Relaxed structures: F-43m GaP(110) on P21/c Ba2TiO4(10-1)

4 cells of GaP(110) on 1 of Ba2TiO4(10-1), with [1-10] along [010]; the film is strained by −0.4% and −3.4% in the plane and +1.6% along its normal. The learned potential PET-MAD placed the film on the substrate, for up to three pairs of terminations. DFT then relaxed up to 6 Å on each side of the interface, with the rest of the substrate held and the rest of the film rigid, and the same atoms of each slab alone.

The interface (24 Ba, 40 Ga, 48 O, 40 P and 12 Ti atoms), relaxed in r2SCAN+rVV10:
164
Lattice="7.6536 0 0 0 10.497 0 0 0 50.4" pbc="T T F"
O 0.936 0.413 6.636
O 4.827 2.398 6.752
Ba 2.191 2.599 7.114
O 3.703 9.778 7.356
Ba 6.048 0.283 7.58
Ti 5.717 3.523 7.837
O 7.555 3.457 7.793
O 5.271 5.269 7.761
Ti 1.97 10.087 7.849
Ba 3.798 7.308 8.048
Ba 0.019 6.218 8.284
O 1.312 8.497 8.422
O 1.928 0.828 9.216
O 5.297 2.916 9.505
O 2.398 5.77 9.477
O 5.892 7.609 9.542
O 6.219 10.436 10.389
Ba 0.02 2.288 10.677
O 7.563 5.057 10.702
Ba 4.984 5.149 10.849
Ti 5.535 8.811 10.856
Ti 1.672 5.25 11.046
Ba 1.205 8.904 11.046
Ba 3.81 1.307 11.059
O 3.757 8.923 11.061
O 2.439 3.667 11.492
O 2.032 6.476 12.343
O 6.312 8.313 12.441
O 1.341 0.73 12.476
O 5.622 2.567 12.574
O 5.209 5.358 13.515
O 3.91 0.063 13.773
Ba 3.83 7.769 13.834
Ba 6.448 0.152 13.879
Ti 5.966 3.741 13.919
Ti 2.139 0.236 14.041
Ba 2.622 3.825 14.081
Ba 0.004 6.705 14.125
O 0.083 3.913 14.187
O 1.383 9.116 14.444
O 1.795 1.409 15.385
O 5.168 3.247 15.483
O 2.486 6.16 15.518
O 5.859 7.997 15.617
O 6.271 0.291 16.558
O 7.57 5.494 16.815
Ba 7.65 2.702 16.877
Ba 5.032 5.582 16.921
Ti 5.514 9.171 16.961
Ti 1.687 5.666 17.083
Ba 1.205 9.255 17.123
Ba 3.823 1.638 17.168
O 3.744 9.344 17.229
O 2.444 4.049 17.487
O 2.032 6.84 18.427
O 6.312 8.677 18.526
O 1.341 1.093 18.561
O 5.622 2.931 18.659
O 5.234 5.664 19.709
O 3.873 0.624 19.945
Ba 3.838 8.165 19.917
Ti 6.054 4.048 20.001
Ba 6.441 0.425 20.091
Ti 2.085 0.559 20.125
Ba 2.674 4.135 20.123
O 0.169 4.217 20.058
Ba 0.024 7.015 20.108
O 1.422 9.379 20.362
O 2.486 6.454 21.442
O 1.568 1.531 21.582
O 5.445 3.473 21.647
O 5.916 8.485 21.634
O 7.643 5.838 22.608
O 6.279 0.497 22.831
Ba 5.088 6.083 22.814
O 3.691 9.748 22.803
Ba 3.843 1.894 22.913
Ba 0 2.975 23.031
O 2.364 4.149 22.966
Ti 1.74 5.852 22.975
Ba 1.2 9.25 23.094
Ti 5.419 9.409 23.125
O 2.425 7.208 24.113
O 6.058 8.17 24.418
P 0.634 0.575 25.823
P 0.435 5.515 25.841
P 4.429 0.491 25.864
P 4.481 5.474 25.897
Ga 2.474 6.663 25.918
Ga 6.263 7.049 25.922
Ga 6.331 1.589 26.535
Ga 2.544 1.633 26.56
P 2.495 8.304 27.759
Ga 0.537 4.566 27.931
P 6.33 8.398 27.87
Ga 0.618 9.694 27.857
Ga 4.387 9.678 27.888
Ga 4.457 4.531 27.979
P 6.337 3.176 28.145
P 2.492 3.271 28.107
P 0.599 0.477 29.869
P 4.387 0.483 29.879
P 0.583 5.817 29.916
P 4.415 5.83 29.924
Ga 2.492 7.159 29.855
Ga 6.333 7.155 29.885
Ga 2.489 1.84 29.96
Ga 6.323 1.781 29.992
P 2.497 3.165 31.864
P 6.324 3.165 31.864
Ga 0.583 4.492 31.863
Ga 4.409 4.492 31.863
P 2.497 8.413 31.864
P 6.324 8.413 31.864
Ga 0.583 9.74 31.863
Ga 4.409 9.74 31.863
P 0.584 0.54 33.816
P 4.41 0.54 33.816
Ga 2.496 1.868 33.815
Ga 6.323 1.868 33.815
P 0.584 5.789 33.816
P 4.41 5.789 33.816
Ga 2.496 7.116 33.815
Ga 6.323 7.116 33.815
P 2.497 3.165 35.767
P 6.324 3.165 35.767
Ga 0.583 4.492 35.767
Ga 4.409 4.492 35.767
P 2.497 8.413 35.767
P 6.324 8.413 35.767
Ga 0.583 9.74 35.767
Ga 4.409 9.74 35.767
P 0.584 0.54 37.719
P 4.41 0.54 37.719
Ga 2.496 1.868 37.718
Ga 6.323 1.868 37.718
P 0.584 5.789 37.719
P 4.41 5.789 37.719
Ga 2.496 7.116 37.718
Ga 6.323 7.116 37.718
Ga 0.586 4.472 39.639
Ga 4.413 4.472 39.639
Ga 0.586 9.72 39.639
Ga 4.413 9.72 39.639
P 2.499 3.14 39.686
P 6.325 3.14 39.686
P 2.499 8.389 39.686
P 6.325 8.389 39.686
P 0.588 0.533 41.589
P 4.415 0.533 41.589
P 0.588 5.782 41.589
P 4.415 5.782 41.589
Ga 2.502 1.866 41.693
Ga 6.329 1.866 41.693
Ga 2.502 7.114 41.693
Ga 6.329 7.114 41.693
Ga 0.583 4.11 43.185
Ga 4.409 4.11 43.185
Ga 0.583 9.358 43.185
Ga 4.409 9.358 43.185
P 2.497 2.982 43.793
P 6.324 2.982 43.793
P 2.497 8.23 43.793
P 6.324 8.23 43.793

The strained slab of F-43m GaP(110) alone (40 Ga and 40 P atoms), relaxed in r2SCAN+rVV10:
80
Lattice="7.6536 0 0 0 10.497 0 0 0 32" pbc="T T F"
P 0.576 0.368 6.981
P 4.403 0.369 6.982
P 0.576 5.617 6.981
P 4.403 5.618 6.982
Ga 2.489 1.495 7.602
Ga 6.316 1.495 7.602
Ga 2.489 6.744 7.602
Ga 6.317 6.744 7.602
Ga 0.577 4.514 9.082
Ga 4.404 4.514 9.082
Ga 0.577 9.762 9.082
Ga 4.404 9.762 9.082
P 2.491 3.175 9.188
P 6.317 3.175 9.188
P 2.491 8.423 9.188
P 6.317 8.423 9.188
P 0.578 0.526 11.096
P 4.405 0.527 11.096
Ga 2.491 1.862 11.142
Ga 6.318 1.862 11.142
P 0.578 5.775 11.096
P 4.405 5.775 11.096
Ga 2.491 7.11 11.142
Ga 6.318 7.11 11.142
P 2.492 3.172 13.072
P 6.319 3.172 13.072
Ga 0.578 4.499 13.071
Ga 4.405 4.499 13.071
P 2.492 8.421 13.072
P 6.319 8.421 13.072
Ga 0.578 9.748 13.071
Ga 4.405 9.748 13.071
P 0.579 0.548 15.023
P 4.406 0.548 15.023
Ga 2.491 1.875 15.023
Ga 6.318 1.875 15.023
P 0.579 5.796 15.023
P 4.406 5.796 15.023
Ga 2.491 7.123 15.023
Ga 6.318 7.123 15.023
P 2.492 3.172 16.975
P 6.319 3.172 16.975
Ga 0.578 4.499 16.974
Ga 4.405 4.499 16.974
P 2.492 8.421 16.975
P 6.319 8.421 16.975
Ga 0.578 9.748 16.974
Ga 4.405 9.748 16.974
P 0.579 0.548 18.926
P 4.406 0.548 18.926
Ga 2.491 1.875 18.926
Ga 6.318 1.875 18.926
P 0.579 5.796 18.926
P 4.406 5.796 18.926
Ga 2.491 7.123 18.926
Ga 6.318 7.123 18.926
Ga 0.581 4.479 20.847
Ga 4.408 4.479 20.847
Ga 0.581 9.727 20.847
Ga 4.408 9.727 20.847
P 2.494 3.147 20.893
P 6.321 3.147 20.893
P 2.494 8.396 20.893
P 6.321 8.396 20.893
P 0.584 0.54 22.796
P 4.41 0.54 22.796
P 0.584 5.789 22.796
P 4.41 5.789 22.796
Ga 2.498 1.873 22.901
Ga 6.325 1.873 22.901
Ga 2.498 7.122 22.901
Ga 6.325 7.122 22.901
Ga 0.578 4.117 24.393
Ga 4.405 4.117 24.393
Ga 0.578 9.365 24.393
Ga 4.405 9.365 24.393
P 2.493 2.989 25.001
P 6.319 2.989 25.001
P 2.493 8.237 25.001
P 6.319 8.237 25.001
